Relaxed surfaces of Mg2Ni2SiGe (P4/nmm)

Miller indices refer to the conventional cell with roughly a = 3.9 Å, c = 12.1 Å. A slab's termination, or an adsorbate's site, needn't be the most stable one. Unless it was free, the lattice is the bulk crystal's, which may come from another functional.

A (001) slab (2 Ge, 4 Mg, 4 Ni and 2 Si atoms), relaxed in RPBE:
12
Lattice="3.9542 0 0 0 3.9542 0 0 0 24.3997" pbc="T T F"
Mg 0.989 0.989 7.317
Ge 2.966 2.966 7.687
Ni 2.966 0.989 9.213
Ni 0.989 2.966 9.213
Si 0.989 0.989 10.454
Mg 2.966 2.966 11.159
Mg 0.989 0.989 13.241
Si 2.966 2.966 13.946
Ni 2.966 0.989 15.187
Ni 0.989 2.966 15.187
Ge 0.989 0.989 16.713
Mg 2.966 2.966 17.082

A (001) slab with H added as an adsorbate (4 Ge, 1 H, 8 Mg, 8 Ni and 4 Si atoms), relaxed in RPBE with the first 14 atoms held:
25
Lattice="3.9542 3.9542 0 -3.9542 3.9542 0 0 0 24.3997" pbc="T T F"
Mg 0.989 0.989 6.067
Mg 0.989 4.943 6.067
Ge -0.989 2.966 6.437
Ge 2.966 2.966 6.437
Ni -0.989 0.989 7.963
Ni -2.966 2.966 7.963
Ni 0.989 2.966 7.963
Ni -0.989 4.943 7.963
Si 0.989 0.989 9.204
Si 0.989 4.943 9.204
Mg -0.989 2.966 9.909
Mg 2.966 2.966 9.909
Mg 0.989 0.989 11.991
Mg 0.989 4.943 11.991
Si -0.989 2.965 12.669
Si 2.965 2.965 12.669
Ni 0.988 2.968 13.953
Ni -0.986 4.942 13.953
Ni 2.964 4.943 13.953
Ni 0.989 6.918 13.953
Ge 0.989 0.989 15.377
Ge 0.989 4.944 15.493
Mg -0.989 2.966 15.788
Mg 2.966 2.966 15.789
H 0.979 0.979 17.006

A (001) slab with CH3 added as an adsorbate (1 C, 4 Ge, 3 H, 8 Mg, 8 Ni and 4 Si atoms), relaxed in RPBE with the first 14 atoms held:
28
Lattice="3.9542 3.9542 0 -3.9542 3.9542 0 0 0 24.3997" pbc="T T F"
Mg 0.989 0.989 6.067
Mg 0.989 4.943 6.067
Ge -0.989 2.966 6.437
Ge 2.966 2.966 6.437
Ni -0.989 0.989 7.963
Ni -2.966 2.966 7.963
Ni 0.989 2.966 7.963
Ni -0.989 4.943 7.963
Si 0.989 0.989 9.204
Si 0.989 4.943 9.204
Mg -0.989 2.966 9.909
Mg 2.966 2.966 9.909
Mg 0.989 0.989 11.991
Mg 0.989 4.943 11.991
Si -0.988 2.966 12.71
Si 2.965 2.966 12.681
Ni 1.009 2.966 13.935
Ni 2.964 4.922 13.932
Ni -0.991 4.963 13.932
Ni 0.968 6.92 13.931
Ge 0.986 0.988 15.341
Ge 0.986 4.943 15.341
Mg -0.989 2.966 15.784
Mg 2.966 2.966 16.182
C 2.945 2.966 18.338
H 2.425 3.856 18.725
H -1.529 6.03 18.725
H 0.013 6.92 18.745

A (001) slab with CH3 added as an adsorbate (1 C, 4 Ge, 3 H, 8 Mg, 8 Ni and 4 Si atoms), relaxed in RPBE with the first 14 atoms held:
28
Lattice="3.9542 3.9542 0 -3.9542 3.9542 0 0 0 24.3997" pbc="T T F"
Mg 0.989 0.989 6.067
Mg 0.989 4.943 6.067
Ge -0.989 2.966 6.437
Ge 2.966 2.966 6.437
Ni -0.989 0.989 7.963
Ni -2.966 2.966 7.963
Ni 0.989 2.966 7.963
Ni -0.989 4.943 7.963
Si 0.989 0.989 9.204
Si 0.989 4.943 9.204
Mg -0.989 2.966 9.909
Mg 2.966 2.966 9.909
Mg 0.989 0.989 11.991
Mg 0.989 4.943 11.991
Si -0.99 2.966 12.668
Si 2.964 2.964 12.668
Ni -0.983 0.987 13.958
Ni -2.969 2.97 13.96
Ni 0.986 2.963 13.962
Ni -0.99 4.942 13.964
Ge 0.989 0.988 15.424
Ge 0.988 4.942 15.527
Mg -0.992 2.96 15.713
Mg 2.965 2.969 15.713
C 0.958 0.976 17.565
H 0.556 1.919 17.967
H -3.604 4.107 17.972
H -1.975 4.814 17.963

A (001) slab (4 Ge, 8 Mg, 8 Ni and 4 Si atoms), relaxed in RPBE with the first 14 atoms held:
24
Lattice="3.9542 3.9542 0 -3.9542 3.9542 0 0 0 24.3997" pbc="T T F"
Mg 0.989 0.989 6.067
Mg 0.989 4.943 6.067
Ge -0.989 2.966 6.437
Ge 2.966 2.966 6.437
Ni -0.989 0.989 7.963
Ni -2.966 2.966 7.963
Ni 0.989 2.966 7.963
Ni -0.989 4.943 7.963
Si 0.989 0.989 9.204
Si 0.989 4.943 9.204
Mg -0.989 2.966 9.909
Mg 2.966 2.966 9.909
Mg 0.989 0.989 11.991
Mg 0.989 4.943 11.991
Si -0.988 2.966 12.7
Si 2.966 2.966 12.701
Ni -0.989 0.989 13.946
Ni -2.965 2.966 13.946
Ni 0.988 2.966 13.946
Ni -0.989 4.943 13.946
Ge 0.989 0.989 15.469
Ge 0.989 4.943 15.469
Mg -0.989 2.966 15.838
Mg 2.966 2.966 15.839
